Relaxed structures from a DFT study of Mn on C's site in SiC (P63mc)

They can include metastable forms and reference structures, such as a clean host or a free molecule. Learned potentials proposed many of the starting structures, and made any amorphous part.

A periodic cell (C47MnSi48, charge +3, atomic moments summing to 3.5 μB), relaxed in r2SCAN:
96
Lattice="0 0 10.0772 9.2335 5.3309 0 0 10.6619 0" pbc="T T T"
Si 4.61 7.978 0
Si 9.214 10.666 -0.001
Mn 1.207 11.332 1.348
C 1.526 2.657 1.891
C 4.621 2.67 1.887
C 3.074 5.316 1.886
C 6.164 5.344 1.873
C 1.526 7.943 1.889
C 4.596 7.985 1.889
C 7.638 8.012 1.886
C 9.216 10.646 1.889
C 3.08 10.654 1.893
C 6.139 10.664 1.885
C 7.71 13.325 1.873
Si 4.614 4.435 2.536
Si 1.528 4.467 2.54
Si 3.085 7.075 2.541
Si 6.122 7.112 2.537
Si 4.633 9.748 2.54
Si 7.669 9.801 2.539
Si 6.146 12.44 2.534
Si 9.223 12.408 2.538
Si 3.135 12.467 2.59
Si 7.606 15.051 2.553
Si 9.121 7.326 2.69
Si 1.669 9.578 2.7
C 1.531 4.435 4.421
C 4.61 4.434 4.415
C 3.069 7.094 4.423
C 6.139 7.105 4.419
C 4.607 9.768 4.421
C 7.679 9.771 4.421
C 3.071 12.433 4.445
C 6.145 12.436 4.414
C 9.224 12.425 4.421
C 7.697 15.105 4.408
C 9.209 7.125 4.489
C 1.546 9.74 4.501
Si 6.133 5.336 5.04
Si 6.145 10.661 5.049
Si 7.688 13.303 5.04
Si 1.545 2.677 5.071
Si 4.621 2.667 5.059
Si 3.073 5.322 5.051
Si 1.531 7.944 5.081
Si 4.601 7.989 5.051
Si 7.644 8.014 5.077
Si 3.092 10.658 5.074
Si 9.22 10.651 5.051
Si 9.222 15.983 5.057
C 1.525 2.664 6.948
C 4.607 2.661 6.935
C 3.063 5.321 6.932
C 6.135 5.319 6.915
C 9.212 5.321 6.931
C 1.528 7.973 6.945
C 4.602 7.988 6.931
C 7.668 8 6.94
C 6.139 10.656 6.93
C 9.219 10.654 6.931
C 7.674 13.317 6.917
C 3.07 10.652 6.95
Si 1.527 0.881 7.519
Si 7.652 6.223 7.516
Si 9.214 14.182 7.519
Si 6.144 3.547 7.553
Si 3.076 3.554 7.554
Si 1.525 6.2 7.568
Si 4.598 6.213 7.554
Si 3.067 8.863 7.553
Si 6.13 8.885 7.565
Si 9.209 8.887 7.553
Si 7.679 11.538 7.552
Si 4.615 11.55 7.553
C 1.542 0.892 9.429
C 7.622 6.232 9.407
C 3.067 8.859 9.45
C 9.205 8.888 9.45
C 9.205 14.16 9.416
C 6.142 3.548 9.452
C 3.081 3.562 9.454
C 1.523 6.209 9.462
C 4.597 6.213 9.451
C 6.136 8.881 9.459
C 7.679 11.539 9.45
C 4.625 11.555 9.451
Si 9.105 5.273 9.818
Si 1.526 2.742 10.007
Si 3.145 10.611 10.005
Si 4.608 2.664 10.075
Si 3.064 5.338 10.076
Si 6.117 5.32 10.058
Si 1.527 7.982 10.07
Si 7.67 8 10.065
Si 6.153 10.651 10.075
Si 7.665 13.302 10.058

A periodic cell (C47MnSi48, charge +1, atomic moments summing to 1.8 μB), relaxed in r2SCAN:
96
Lattice="0 0 10.0772 9.2335 5.3309 0 0 10.6619 0" pbc="T T T"
Mn 0.841 11.145 1.537
C 1.522 2.648 1.887
C 4.613 2.664 1.88
C 3.092 5.301 1.881
C 6.189 5.353 1.863
C 1.556 7.903 1.883
C 4.598 7.995 1.885
C 7.622 8.059 1.882
C 9.224 10.647 1.885
C 3.054 10.655 1.888
C 6.135 10.689 1.881
C 7.728 13.347 1.864
Si 7.838 4.526 2.44
Si 3.086 1.782 2.55
Si 1.538 4.437 2.522
Si 4.647 4.43 2.512
Si 3.096 7.055 2.521
Si 6.132 7.118 2.515
Si 4.611 9.776 2.522
Si 7.659 9.816 2.521
Si 9.228 12.414 2.515
Si 6.159 12.47 2.512
Si 9.112 7.344 2.675
Si 1.681 9.55 2.676
C 3.067 1.77 4.429
C 1.539 4.44 4.413
C 4.621 4.435 4.4
C 7.725 4.461 4.374
C 0 7.099 4.407
C 3.079 7.092 4.411
C 6.147 7.114 4.407
C 4.614 9.775 4.414
C 7.682 9.783 4.412
C 6.152 12.447 4.4
C 9.21 7.147 4.497
C 1.56 9.734 4.498
Si 0.001 0.001 5.038
Si 4.619 2.667 5.037
Si 3.084 5.32 5.036
Si 6.161 5.329 5.004
Si 4.609 7.993 5.038
Si 6.149 10.673 5.035
Si 9.227 10.658 5.038
Si 7.695 13.334 5.004
Si 1.542 2.679 5.066
Si 1.543 7.949 5.07
Si 7.655 8.024 5.069
Si 3.09 10.657 5.067
C 1.528 2.66 6.945
C 4.605 2.659 6.923
C 3.068 5.315 6.923
C 6.14 5.32 6.892
C 9.218 5.322 6.925
C 1.536 7.966 6.934
C 4.603 7.992 6.924
C 7.666 8.009 6.933
C 3.068 10.655 6.947
C 6.137 10.661 6.922
C 9.222 10.652 6.924
C 7.676 13.319 6.893
Si 6.146 3.549 7.54
Si 4.604 6.21 7.543
Si 7.654 6.226 7.503
Si 7.679 11.543 7.543
Si 9.218 14.176 7.503
Si 1.526 0.881 7.552
Si 3.073 3.546 7.561
Si 1.531 6.195 7.563
Si 3.066 8.871 7.558
Si 6.131 8.89 7.563
Si 9.215 8.881 7.557
Si 4.607 11.55 7.561
C 6.143 3.547 9.44
C 4.593 6.211 9.441
C 7.619 6.235 9.384
C 7.676 11.534 9.441
C 9.208 14.143 9.384
C 1.518 0.876 9.46
C 3.066 3.543 9.454
C 1.525 6.2 9.454
C 3.06 8.869 9.451
C 6.131 8.884 9.454
C 9.211 8.878 9.45
C 4.601 11.547 9.454
Si 9.108 5.259 9.793
Si 1.516 2.681 10.055
Si 4.604 2.659 10.072
Si 3.065 5.319 10.073
Si 6.123 5.326 10.058
Si 1.527 7.977 10.068
Si 4.601 7.984 10.074
Si 7.671 7.997 10.068
Si 3.08 10.635 10.056
Si 6.138 10.658 10.073
Si 9.214 10.655 10.074
Si 7.673 13.302 10.059

A periodic cell (C47MnSi48, charge -1), relaxed in r2SCAN:
96
Lattice="0 0 10.0772 9.2335 5.3309 0 0 10.6619 0" pbc="T T T"
Si 1.498 2.661 0.004
Si 4.601 2.656 0.004
Si 3.067 5.318 0.008
Si 1.514 8.003 0.019
Si 4.602 7.987 0.009
Si 7.687 7.971 0.019
Si 3.054 10.628 0.003
Si 6.139 10.659 0.008
Si 9.218 10.653 0.009
Mn 0.901 11.18 1.527
C 1.537 2.666 1.899
C 4.62 2.667 1.887
C 3.11 5.301 1.892
C 6.224 5.36 1.866
C 1.573 7.898 1.912
C 4.604 7.998 1.896
C 7.628 8.074 1.911
C 9.229 10.649 1.896
C 3.077 10.661 1.898
C 6.145 10.703 1.892
C 7.753 13.371 1.866
Si 7.98 15.267 2.385
Si 1.548 4.422 2.52
Si 4.673 4.436 2.507
Si 0.011 7.089 2.516
Si 3.098 7.061 2.527
Si 6.146 7.127 2.515
Si 4.602 9.792 2.52
Si 7.665 9.813 2.527
Si 6.177 12.49 2.507
Si 3.068 1.772 2.561
Si 9.127 7.242 2.636
Si 1.602 9.612 2.638
C 3.068 1.771 4.441
C 1.548 4.449 4.418
C 4.634 4.438 4.402
C 7.751 4.474 4.356
C 0.009 7.102 4.414
C 3.093 7.093 4.422
C 6.155 7.118 4.413
C 4.627 9.778 4.418
C 7.689 9.793 4.422
C 6.16 12.455 4.402
C 9.208 7.167 4.498
C 1.578 9.72 4.499
Si 0.027 0.015 5.026
Si 4.621 2.667 5.037
Si 0.003 5.332 5.043
Si 3.094 5.322 5.039
Si 6.185 5.329 4.993
Si 4.62 7.997 5.043
Si 6.156 10.679 5.039
Si 7.708 13.353 4.994
Si 1.533 2.68 5.066
Si 1.556 7.96 5.073
Si 7.672 8.028 5.072
Si 3.088 10.649 5.066
C 1.531 2.662 6.949
C 4.608 2.66 6.926
C 3.074 5.317 6.93
C 6.146 5.319 6.886
C 9.226 5.326 6.917
C 1.539 7.963 6.94
C 4.607 7.995 6.932
C 7.666 8.011 6.94
C 3.071 10.656 6.949
C 6.142 10.665 6.93
C 9.228 10.654 6.932
C 7.679 13.324 6.886
Si 6.151 3.55 7.542
Si 4.613 6.211 7.549
Si 7.664 6.221 7.514
Si 7.685 11.55 7.549
Si 9.221 14.188 7.514
Si 1.525 0.88 7.576
Si 3.072 3.544 7.572
Si 1.534 6.201 7.578
Si 3.065 8.873 7.569
Si 6.138 8.889 7.578
Si 9.217 8.878 7.569
Si 4.606 11.549 7.572
C 1.53 0.883 9.449
C 6.142 3.546 9.443
C 4.597 6.212 9.446
C 7.624 6.222 9.371
C 7.678 11.536 9.447
C 9.2 14.152 9.371
C 3.062 3.542 9.461
C 1.528 6.206 9.469
C 3.061 8.865 9.46
C 6.139 8.882 9.468
C 9.208 8.879 9.46
C 4.599 11.543 9.461
Si 9.121 5.266 9.925
Si 6.138 5.332 10.062
Si 7.686 13.311 10.062

A periodic cell (C47MnSi48, atomic moments summing to 1 μB), relaxed in r2SCAN:
96
Lattice="0 0 10.0772 9.2335 5.3309 0 0 10.6619 0" pbc="T T T"
Si 3.061 5.32 0.001
Si 1.52 7.993 0.003
Si 4.601 7.987 0
Si 7.675 7.988 0.002
Si 6.14 10.66 0.002
Si 9.215 10.654 0.001
Mn 0.88 11.113 1.477
C 1.539 2.651 1.89
C 3.097 5.306 1.884
C 6.205 5.357 1.857
C 1.562 7.926 1.898
C 4.601 7.999 1.887
C 7.641 8.052 1.894
C 9.229 10.648 1.888
C 3.073 10.66 1.896
C 6.146 10.693 1.885
C 4.621 13.329 1.881
C 7.744 13.359 1.86
Si 7.911 4.567 2.398
Si 3.08 1.778 2.549
Si 1.542 4.425 2.518
Si 4.659 4.435 2.505
Si 0.006 7.089 2.513
Si 3.094 7.066 2.521
Si 6.141 7.123 2.509
Si 4.612 9.784 2.521
Si 7.67 9.804 2.521
Si 6.173 12.481 2.507
Si 9.141 7.229 2.633
Si 1.634 9.611 2.693
C 1.542 4.441 4.413
C 4.626 4.436 4.395
C 7.741 4.468 4.356
C 0.006 7.101 4.409
C 3.086 7.092 4.414
C 6.151 7.115 4.404
C 4.621 9.777 4.416
C 7.687 9.787 4.412
C 3.068 12.43 4.432
C 6.157 12.452 4.398
C 9.209 7.151 4.485
C 1.574 9.724 4.523
Si 0.014 0.008 5.033
Si 4.619 2.666 5.032
Si 3.087 5.319 5.032
Si 6.173 5.327 4.987
Si 4.616 7.995 5.036
Si 6.154 10.676 5.033
Si 9.232 10.66 5.036
Si 7.703 13.346 4.993
Si 1.534 2.674 5.06
Si 1.551 7.951 5.076
Si 7.668 8.024 5.058
Si 3.092 10.654 5.074
C 1.527 2.659 6.944
C 4.606 2.661 6.92
C 3.067 5.316 6.922
C 6.136 5.318 6.876
C 9.216 5.326 6.921
C 1.536 7.963 6.939
C 4.604 7.994 6.924
C 7.665 8.015 6.924
C 6.139 10.665 6.923
C 9.223 10.653 6.925
C 7.677 13.322 6.885
C 3.07 10.657 6.954
Si 6.148 3.551 7.535
Si 4.604 6.21 7.54
Si 7.646 6.23 7.489
Si 7.682 11.548 7.543
Si 9.218 14.182 7.504
Si 1.523 0.881 7.564
Si 3.071 3.545 7.561
Si 1.529 6.199 7.57
Si 3.065 8.871 7.562
Si 6.134 8.89 7.565
Si 9.214 8.88 7.558
Si 4.608 11.553 7.564
C 7.59 6.245 9.35
C 6.14 3.549 9.436
C 4.586 6.213 9.438
C 7.677 11.537 9.441
C 9.202 14.156 9.376
C 1.513 0.873 9.458
C 3.062 3.543 9.452
C 1.523 6.206 9.461
C 3.061 8.871 9.454
C 6.134 8.887 9.457
C 9.21 8.877 9.452
C 4.603 11.55 9.455
Si 9.065 5.28 9.818
Si 1.508 2.673 10.071
Si 4.602 2.662 10.076
Si 6.119 5.332 10.053
Si 3.079 10.635 10.066
Si 7.677 13.309 10.057

A periodic cell (C47MnSi48, charge +2, atomic moments summing to 2.7 μB), relaxed in r2SCAN:
96
Lattice="0 0 10.0772 9.2335 5.3309 0 0 10.6619 0" pbc="T T T"
Si 3.067 5.332 0.002
Si 4.607 7.981 0.003
Si 6.15 10.653 0.002
Si 9.215 10.662 0.003
Mn 1.181 11.342 1.409
C 1.537 2.671 1.891
C 4.625 2.671 1.886
C 3.079 5.313 1.889
C 6.17 5.348 1.873
C 1.539 7.923 1.893
C 4.595 7.99 1.892
C 7.631 8.033 1.893
C 9.217 10.646 1.892
C 3.081 10.658 1.891
C 6.139 10.672 1.889
C 7.715 13.332 1.874
Si 4.619 4.436 2.529
Si 7.64 4.411 2.533
Si 1.529 4.453 2.536
Si 3.084 7.07 2.534
Si 6.126 7.12 2.532
Si 4.621 9.76 2.536
Si 7.665 9.798 2.534
Si 6.149 12.444 2.529
Si 9.228 12.408 2.532
Si 3.13 1.808 2.581
Si 9.117 7.274 2.653
Si 1.625 9.588 2.654
C 3.069 1.772 4.441
C 1.53 4.436 4.421
C 4.611 4.435 4.413
C 7.701 4.447 4.398
C 3.07 7.094 4.422
C 6.14 7.109 4.419
C 4.607 9.77 4.421
C 7.678 9.774 4.422
C 6.146 12.438 4.413
C 9.226 12.425 4.419
C 9.203 7.128 4.482
C 1.541 9.738 4.483
Si 3.072 5.322 5.047
Si 6.138 5.336 5.033
Si 9.229 5.328 5.048
Si 4.601 7.99 5.049
Si 6.145 10.662 5.047
Si 9.221 10.652 5.049
Si 7.691 13.31 5.033
Si 1.534 2.674 5.065
Si 4.618 2.666 5.054
Si 1.534 7.953 5.074
Si 7.654 8.014 5.073
Si 3.083 10.653 5.066
C 1.524 2.66 6.947
C 4.606 2.66 6.932
C 3.065 5.319 6.93
C 6.138 5.319 6.912
C 9.213 5.32 6.929
C 1.529 7.972 6.942
C 4.601 7.989 6.932
C 7.668 8 6.941
C 3.066 10.652 6.947
C 6.139 10.657 6.93
C 9.219 10.652 6.932
C 7.675 13.318 6.912
Si 1.523 0.879 7.54
Si 7.659 6.22 7.523
Si 9.216 14.185 7.524
Si 6.144 3.547 7.551
Si 3.074 3.55 7.555
Si 1.526 6.199 7.568
Si 4.6 6.211 7.554
Si 3.065 8.866 7.558
Si 6.131 8.884 7.568
Si 9.21 8.883 7.558
Si 4.612 11.549 7.556
Si 7.679 11.54 7.554
C 1.536 0.887 9.449
C 6.142 3.546 9.45
C 7.631 6.225 9.414
C 9.206 14.158 9.414
C 3.079 3.557 9.45
C 1.525 6.205 9.461
C 4.598 6.213 9.451
C 3.065 8.862 9.453
C 6.136 8.881 9.461
C 9.207 8.886 9.453
C 4.62 11.55 9.451
C 7.679 11.538 9.452
Si 9.114 5.262 9.873
Si 1.527 2.732 10.026
Si 3.128 10.619 10.026
Si 4.607 2.66 10.074
Si 6.121 5.322 10.059
Si 1.526 7.978 10.076
Si 7.671 7.995 10.076
Si 7.668 13.303 10.059

A periodic cell (C47MnSi48, charge +3), relaxed in r2SCAN:
96
Lattice="0 0 10.0772 9.2335 5.3309 0 0 10.6619 0" pbc="T T T"
Si 0.015 5.342 0.003
Si 3.095 5.348 0.005
Si 6.177 5.343 0.001
Si 1.555 8.004 0.007
Si 3.096 10.668 0.003
Si 6.171 10.671 0.006
Si 4.641 13.332 0.005
C 1.643 2.725 1.848
C 0.023 5.332 1.896
C 3.111 5.351 1.897
C 6.204 5.358 1.935
C 1.545 8.007 1.897
C 4.584 8.034 1.869
C 7.7 7.998 1.937
C 0.005 10.664 1.938
C 3.091 10.679 1.896
C 6.169 10.66 1.896
C 4.651 13.345 1.897
C 7.711 13.278 1.869
Si 0.149 1.862 2.259
Si 4.629 4.449 2.546
Si 1.571 4.484 2.509
Si 0.024 7.101 2.525
Si 3.073 7.123 2.521
Si 6.054 7.17 2.484
Si 1.574 9.771 2.541
Si 4.624 9.796 2.525
Si 7.711 9.803 2.541
Si 3.13 12.445 2.508
Si 6.166 12.425 2.521
Si 7.697 14.983 2.484
Mn 7.96 6.372 3.545
C 1.534 4.449 4.407
C 4.605 4.435 4.431
C 7.661 4.433 4.404
C 0.01 7.115 4.42
C 3.088 7.119 4.417
C 6.133 7.082 4.404
C 1.557 9.776 4.425
C 4.627 9.778 4.42
C 7.708 9.787 4.425
C 3.081 12.429 4.406
C 6.169 12.441 4.416
Si 1.745 2.783 5.122
Si 0.001 5.346 5.063
Si 6.106 5.302 5.095
Si 3.099 5.356 5.063
Si 1.546 7.992 5.063
Si 4.61 8.017 5.063
Si 7.618 8.056 5.096
Si 0.013 10.565 5.096
Si 3.091 10.653 5.063
Si 6.157 10.669 5.061
Si 4.648 13.331 5.062
Si 7.71 13.309 5.063
C 0.008 0.009 6.944
C 1.539 2.664 6.935
C 0.014 5.339 6.937
C 3.09 5.343 6.937
C 1.55 8 6.939
C 4.629 8.002 6.938
C 7.708 7.998 6.944
C 3.091 10.668 6.937
C 6.165 10.669 6.938
C 4.633 13.329 6.937
C 7.705 13.335 6.939
C 6.165 5.335 6.95
Si 0.002 3.575 7.567
Si 3.123 3.579 7.569
Si 1.551 6.228 7.576
Si 4.629 6.232 7.579
Si 7.701 6.223 7.567
Si 0.015 8.877 7.573
Si 3.085 8.892 7.569
Si 6.157 8.901 7.572
Si 1.558 11.539 7.567
Si 4.631 11.553 7.576
Si 7.706 11.551 7.568
Si 6.172 14.218 7.579
C 3.109 3.571 9.448
C 1.551 0.897 9.462
C 0.016 3.558 9.461
C 1.555 6.227 9.466
C 4.637 6.231 9.473
C 7.709 6.226 9.46
C 0.013 8.891 9.47
C 3.085 8.898 9.454
C 6.169 8.892 9.469
C 7.711 11.549 9.454
C 4.632 11.559 9.465
C 6.176 14.226 9.473
Si 1.579 2.687 10.023
Si 0.003 0.005 10.059
Si 4.614 8.014 10.063
Si 7.701 7.996 10.059
Si 7.709 13.315 10.064

A periodic cell (C47MnSi48, charge +3, atomic moments summing to 1.9 μB), relaxed in r2SCAN:
96
Lattice="0 0 10.0772 9.2335 5.3309 0 0 10.6619 0" pbc="T T T"
Si 0.01 5.343 0.005
Si 1.556 8 0.009
Si 3.094 10.663 0.004
Si 6.168 10.673 0.009
C 1.665 2.737 1.836
C -0.001 0.024 1.94
C 0.013 5.335 1.895
C 6.144 5.324 1.874
C 3.098 5.352 1.889
C 1.548 8.007 1.897
C 4.605 8.023 1.881
C 7.716 7.982 1.941
C 3.089 10.67 1.895
C 6.171 10.662 1.898
C 4.646 13.332 1.889
C 7.712 13.303 1.881
Si 0.181 1.88 2.256
Si 4.611 4.438 2.518
Si 1.566 4.491 2.509
Si 0.021 7.111 2.524
Si 3.082 7.12 2.522
Si 6.083 7.11 2.454
Si 1.572 9.769 2.542
Si 4.631 9.789 2.524
Si 7.708 9.803 2.542
Si 3.134 12.436 2.509
Si 6.169 12.435 2.522
Si 7.66 15.04 2.455
Mn 8.051 6.426 3.709
C 1.528 4.446 4.402
C 4.606 4.435 4.413
C 7.682 4.481 4.402
C 0.017 7.128 4.419
C 3.102 7.107 4.417
C 6.183 7.076 4.402
C 1.587 9.753 4.427
C 4.643 9.777 4.419
C 7.702 9.824 4.428
C 3.076 12.425 4.402
C 6.167 12.458 4.417
Si 1.634 2.719 5.071
Si 3.087 5.336 5.053
Si 6.095 5.295 5.1
Si 0.01 5.358 5.061
Si 1.564 7.979 5.064
Si 4.618 8.015 5.059
Si 7.618 8.136 5.148
Si 0.084 10.526 5.147
Si 3.107 10.655 5.06
Si 6.154 10.691 5.064
Si 4.626 13.331 5.053
Si 7.712 13.318 5.059
C 1.53 2.66 6.926
C 0.012 5.339 6.937
C 3.083 5.338 6.927
C 1.552 7.996 6.942
C 4.634 7.999 6.934
C 3.092 10.666 6.937
C 6.163 10.672 6.942
C 4.626 13.327 6.927
C 7.706 13.339 6.933
C 6.158 5.331 6.95
C 7.703 8.008 6.973
C 0.015 10.662 6.972
Si 0.01 3.575 7.576
Si 3.108 3.57 7.55
Si 1.549 6.223 7.575
Si 4.616 6.228 7.572
Si 7.697 6.219 7.568
Si 0.016 8.87 7.584
Si 3.086 8.89 7.568
Si 6.151 8.905 7.585
Si 1.564 11.547 7.576
Si 4.626 11.555 7.575
Si 7.705 11.553 7.568
Si 6.163 14.209 7.572
C 3.109 3.571 9.434
C 1.552 0.899 9.468
C 0.016 3.558 9.468
C 1.549 6.226 9.464
C 4.625 6.232 9.457
C 7.696 6.219 9.459
C 0.012 8.889 9.478
C 3.087 8.893 9.456
C 6.167 8.892 9.478
C 4.628 11.554 9.463
C 7.707 11.552 9.456
C 6.171 14.214 9.457
Si 1.586 2.692 10.02
Si 3.088 5.346 10.074
Si 6.148 5.325 10.057
Si 9.232 5.34 10.054
Si 4.615 8.008 10.068
Si 7.703 7.99 10.054
Si 4.636 13.327 10.074
Si 7.704 13.319 10.068

A periodic cell (C47MnSi48, charge +1), relaxed in r2SCAN:
96
Lattice="0 0 10.0772 9.2335 5.3309 0 0 10.6619 0" pbc="T T T"
Si 0.001 5.338 0.006
Si 1.55 7.992 0.016
Si 4.615 7.999 0.011
Si 3.084 10.659 0.005
Si 6.158 10.674 0.016
Si 7.696 13.325 0.011
C 1.667 2.739 1.792
C 0.019 0.018 1.922
C 0.002 5.341 1.892
C 3.09 5.348 1.881
C 6.133 5.318 1.87
C 1.555 8 1.901
C 4.633 8.004 1.897
C 7.72 8.004 1.923
C 3.088 10.659 1.892
C 6.167 10.674 1.901
C 4.637 13.329 1.881
C 7.709 13.338 1.896
Si 0.177 1.879 2.23
Si 4.607 4.437 2.513
Si 1.553 4.48 2.503
Si 7.671 4.454 2.506
Si 0.012 7.119 2.526
Si 3.095 7.113 2.525
Si 6.153 7.082 2.506
Si 1.562 9.767 2.546
Si 4.632 9.779 2.526
Si 7.7 9.797 2.546
Si 3.117 12.433 2.502
Si 6.168 12.451 2.525
Mn 8.33 6.588 3.901
C 3.033 1.753 4.39
C 1.496 4.416 4.39
C 4.598 4.432 4.408
C 7.682 4.485 4.406
C 0.007 7.122 4.421
C 3.099 7.084 4.419
C 6.186 7.076 4.406
C 1.583 9.719 4.438
C 4.633 9.773 4.421
C 7.669 9.839 4.438
C 6.144 12.468 4.418
Si 1.393 2.582 4.951
Si 4.58 2.664 5.034
Si 3.059 5.3 5.034
Si 4.633 7.996 5.05
Si 3.091 10.648 5.047
Si 9.228 10.68 5.047
Si 7.702 13.342 5.05
Si 6.12 5.31 5.068
Si 1.565 7.963 5.059
Si 6.139 10.701 5.059
Si 7.616 8.137 5.177
Si 0.082 10.524 5.176
C 1.486 2.635 6.889
C 4.605 2.658 6.914
C 3.066 5.324 6.914
C 6.15 5.327 6.937
C 1.541 7.984 6.943
C 4.619 7.993 6.934
C 3.078 10.657 6.934
C 6.146 10.669 6.944
C 9.23 10.664 6.934
C 7.693 13.331 6.934
C 7.668 8.021 7.008
C 0.008 10.626 7.007
Si 3.064 3.546 7.508
Si 1.538 6.212 7.567
Si 4.605 6.216 7.56
Si 7.69 6.216 7.566
Si 0.004 8.854 7.599
Si 3.077 8.88 7.567
Si 6.131 8.904 7.6
Si 9.227 8.894 7.572
Si 1.543 11.54 7.572
Si 4.61 11.553 7.567
Si 7.69 11.551 7.567
Si 6.147 14.207 7.56
C 3.1 3.566 9.401
C 6.162 14.212 9.45
C 1.547 0.894 9.462
C 0.009 3.558 9.462
C 1.542 6.22 9.459
C 4.617 6.227 9.45
C 7.69 6.216 9.464
C 0.008 8.874 9.486
C 3.082 8.886 9.46
C 6.151 8.896 9.486
C 4.619 11.552 9.459
C 7.698 11.553 9.46
Si 1.584 2.692 10.006
Si 3.082 5.335 10.066
Si 6.143 5.323 10.068
Si 9.231 5.33 10.068
Si 7.693 7.994 10.068
Si 4.622 13.329 10.065

A periodic cell (C47MnSi48, charge +1, atomic moments summing to 1.9 μB), relaxed in r2SCAN:
96
Lattice="0 0 10.0772 9.2335 5.3309 0 0 10.6619 0" pbc="T T T"
Si 0.01 5.34 0.001
Si 1.556 7.989 0.012
Si 4.618 8.003 0.01
Si 3.091 10.665 0
Si 6.159 10.68 0.012
Si 7.702 13.324 0.01
C 1.642 2.724 1.8
C 0.014 5.34 1.887
C 3.099 5.343 1.881
C 6.17 5.339 1.892
C 1.562 7.996 1.896
C 4.632 8.01 1.896
C 7.71 8.025 1.875
C 0.032 10.659 1.875
C 3.094 10.667 1.887
C 6.168 10.681 1.896
C 4.638 13.338 1.881
C 7.715 13.333 1.896
Si 0.13 1.851 2.222
Si 4.627 4.448 2.516
Si 1.559 4.469 2.508
Si 0.02 7.114 2.522
Si 3.1 7.108 2.523
Si 6.163 7.117 2.508
Si 1.57 9.766 2.523
Si 4.632 9.787 2.522
Si 7.705 9.804 2.523
Si 3.111 12.442 2.507
Si 6.167 12.457 2.522
Si 7.706 15.106 2.508
Mn 8.488 6.679 4.108
C 3.041 1.768 4.395
C 1.514 4.413 4.396
C 4.62 4.444 4.409
C 7.718 4.462 4.416
C 0.014 7.118 4.416
C 3.107 7.078 4.416
C 6.185 7.118 4.416
C 1.618 9.695 4.422
C 4.633 9.78 4.417
C 7.668 9.881 4.423
C 6.143 12.476 4.415
Si 1.386 2.576 4.963
Si 4.587 2.674 5.032
Si 3.071 5.3 5.032
Si 0.014 5.351 5.04
Si 4.621 8.003 5.047
Si 3.102 10.662 5.04
Si 7.703 13.326 5.047
Si 6.15 5.327 5.056
Si 1.579 7.942 5.051
Si 6.13 10.723 5.051
Si 7.542 8.238 5.212
Si 0.132 10.408 5.212
C 1.502 2.643 6.896
C 4.612 2.667 6.914
C 0.004 5.335 6.927
C 3.078 5.324 6.914
C 6.162 5.333 6.928
C 1.549 7.982 6.937
C 4.618 7.997 6.933
C 3.084 10.661 6.927
C 6.149 10.676 6.937
C 7.696 13.326 6.932
C 7.665 8.032 7.024
C 0.017 10.617 7.024
Si 3.07 3.547 7.518
Si 0.01 3.567 7.569
Si 1.549 6.209 7.564
Si 4.616 6.218 7.559
Si 7.694 6.218 7.567
Si 0.009 8.837 7.605
Si 3.08 8.884 7.565
Si 6.12 8.914 7.605
Si 1.556 11.55 7.569
Si 4.614 11.561 7.564
Si 7.697 11.551 7.565
Si 6.155 14.214 7.559
C 3.105 3.568 9.41
C 0.016 3.565 9.454
C 1.554 6.218 9.456
C 4.63 6.23 9.453
C 7.705 6.224 9.457
C 0.013 8.865 9.478
C 3.084 8.888 9.458
C 6.146 8.905 9.478
C 1.556 11.556 9.453
C 4.624 11.562 9.456
C 7.702 11.552 9.457
C 6.172 14.22 9.452
Si 1.584 2.69 10.01
Si 4.629 2.676 10.068
Si 3.095 5.334 10.068
Si 6.163 5.334 10.076
Si 7.695 8.012 10.052
Si 0.014 10.653 10.052

A periodic cell (C47MnSi48, charge -1), relaxed in r2SCAN:
96
Lattice="0 0 10.0772 9.2335 5.3309 0 0 10.6619 0" pbc="T T T"
Si 0.001 0.017 0.031
Si 1.524 2.657 0.031
Si 7.71 7.988 0.031
C 0.001 0.007 1.947
C 1.533 2.661 1.947
C 4.627 2.671 1.871
C 0 5.327 1.881
C 3.088 5.336 1.871
C 6.159 5.333 1.881
C 1.539 7.985 1.87
C 4.607 8.003 1.871
C 7.702 7.993 1.947
C 3.075 10.664 1.881
C 6.146 10.667 1.871
C 7.696 13.316 1.871
Si 4.622 4.446 2.513
Si 1.553 4.456 2.515
Si -0.001 7.1 2.513
Si 3.077 7.108 2.512
Si 6.135 7.113 2.514
Si 1.544 9.753 2.514
Si 4.609 9.777 2.513
Si 7.679 9.787 2.514
Si 3.097 12.444 2.515
Si 6.155 12.438 2.513
Si 7.689 15.084 2.514
Si -0.001 1.777 2.797
C 1.592 4.515 4.388
C 4.634 4.452 4.407
C -0.001 7.087 4.408
C 3.078 7.108 4.407
C 6.065 7.119 4.386
C 1.574 9.691 4.387
C 4.598 9.783 4.409
C 7.64 9.845 4.386
C 3.167 12.449 4.388
C 6.155 12.438 4.407
C 7.659 15.02 4.386
Si 1.696 2.756 4.988
Si 0.001 5.296 5.027
Si 6.188 5.349 5.027
Si 3.112 5.356 5.03
Si 1.544 7.954 5.031
Si 4.577 8.015 5.031
Si 7.534 8.087 4.986
Si 3.049 10.679 5.027
Si 6.121 10.687 5.031
Si 4.655 13.344 5.03
Si 7.691 13.284 5.03
Si 9.232 15.809 4.986
Mn 9.231 7.107 5.587
C 1.552 2.673 6.939
C 4.622 2.67 6.921
C 0 5.336 6.912
C 3.084 5.333 6.921
C 6.152 5.329 6.915
C 1.537 7.991 6.922
C 4.613 8.001 6.922
C 7.682 8.002 6.941
C 3.082 10.66 6.912
C 6.15 10.663 6.922
C 7.697 13.322 6.922
C 9.232 15.978 6.94
Si 3.07 3.549 7.549
Si 0.002 3.575 7.542
Si 1.542 6.216 7.546
Si 4.619 6.223 7.547
Si 7.679 6.21 7.54
Si 3.075 8.886 7.547
Si 1.558 11.541 7.542
Si 7.694 11.547 7.547
Si 4.616 11.554 7.546
Si 6.16 14.216 7.547
Si 0.002 8.898 7.55
Si 6.169 8.879 7.55
C 6.162 3.557 9.441
C 1.54 6.213 9.441
C 4.623 6.223 9.441
C 3.074 8.889 9.441
C 7.696 11.545 9.441
C 4.613 11.554 9.441
C 1.537 0.891 9.459
C 0.002 3.55 9.459
C 3.075 3.552 9.461
C 7.7 6.222 9.457
C 0.002 8.891 9.461
C 6.162 8.883 9.461
Si 4.621 2.67 10.066
Si 0 5.325 10.072
Si 3.084 5.332 10.066
Si 6.161 5.334 10.071
Si 1.538 7.991 10.066
Si 4.614 8.001 10.066
Si 3.074 10.665 10.072
Si 6.151 10.663 10.066
Si 7.697 13.322 10.066
